Relaxed surfaces of MoW6Si14N28 (R3)

Miller indices refer to the conventional cell with roughly a = 7.7 Å, c = 29.8 Å. A slab's termination, or an adsorbate's site, needn't be the most stable one. Unless it was free, the lattice is the bulk crystal's, which may come from another functional.

A (0001) slab (2 Mo, 56 N, 28 Si and 12 W atoms), relaxed in r2SCAN+rVV10 with the first 42 atoms held:
98
Lattice="7.6549 0 0 -3.8274 6.6293 0 0 0 31.6295" pbc="T T F"
N 0 0 12.092
N 4.929 0.936 12.094
N 2.174 1.893 12.094
N -0.553 2.841 12.092
N 4.38 3.8 12.094
N 1.644 4.73 12.092
N -1.091 5.688 12.092
Si 0 0 13.827
Si 4.921 0.947 13.825
Si 2.187 1.894 13.825
Si -0.548 2.841 13.825
Si 4.375 3.789 13.825
Si 1.641 4.734 13.825
Si -1.093 5.684 13.825
N 3.281 0.632 14.319
N 0.545 1.579 14.32
N 5.467 2.525 14.319
N 2.735 3.472 14.319
N 0 4.42 14.317
N -2.733 5.368 14.32
N 2.187 6.312 14.32
N 1.64 0.315 17.311
N 6.562 1.262 17.311
N 3.827 2.21 17.313
N 1.095 3.158 17.31
N -1.64 4.102 17.31
N 3.281 5.052 17.311
N 0.545 5.998 17.31
Si 3.279 0.631 17.8
Si 0.547 1.579 17.799
Si 5.469 2.524 17.8
Si 2.734 3.474 17.8
Si 0 4.42 17.798
Si -2.734 5.366 17.799
Si 2.187 6.314 17.799
N 3.274 0.631 19.535
N 0.552 1.591 19.533
N 5.471 2.52 19.535
N 2.737 3.478 19.535
N 0 4.42 19.534
N -2.726 5.356 19.533
N 2.174 6.312 19.533
N 3.281 0.632 7.366
N 0.545 1.579 7.365
N 5.467 2.525 7.366
N 2.735 3.472 7.366
N 0 4.42 7.369
N -2.733 5.368 7.365
N 2.188 6.312 7.365
Si 0 0 7.858
Si 4.921 0.947 7.859
Si 2.187 1.894 7.859
Si -0.548 2.841 7.86
Si 4.375 3.789 7.859
Si 1.641 4.734 7.86
Si -1.093 5.684 7.86
N 0 0 9.594
N 4.929 0.936 9.593
N 2.174 1.893 9.593
N -0.553 2.841 9.595
N 4.38 3.8 9.593
N 1.644 4.73 9.595
N -1.091 5.688 9.595
W 1.639 0.322 10.843
W 6.556 1.259 10.843
Mo 3.827 2.21 10.843
W 1.091 3.151 10.843
W -1.644 4.109 10.843
W 3.287 5.049 10.843
W 0.553 5.998 10.843
Mo 0 0 20.783
W 4.918 0.941 20.783
W 2.184 1.899 20.783
W -0.541 2.839 20.783
W 4.381 3.788 20.783
W 1.639 4.741 20.783
W -1.098 5.678 20.783
N 3.274 0.631 22.031
N 0.552 1.591 22.034
N 5.471 2.52 22.031
N 2.737 3.478 22.031
N 0 4.42 22.032
N -2.726 5.356 22.034
N 2.174 6.312 22.034
Si 3.279 0.631 23.766
Si 0.547 1.579 23.767
Si 5.469 2.524 23.766
Si 2.734 3.474 23.766
Si 0 4.42 23.768
Si -2.734 5.366 23.767
Si 2.187 6.314 23.767
N 1.64 0.315 24.26
N 6.562 1.262 24.26
N 3.827 2.21 24.258
N 1.095 3.158 24.261
N -1.64 4.102 24.261
N 3.281 5.052 24.26
N 0.545 5.998 24.261
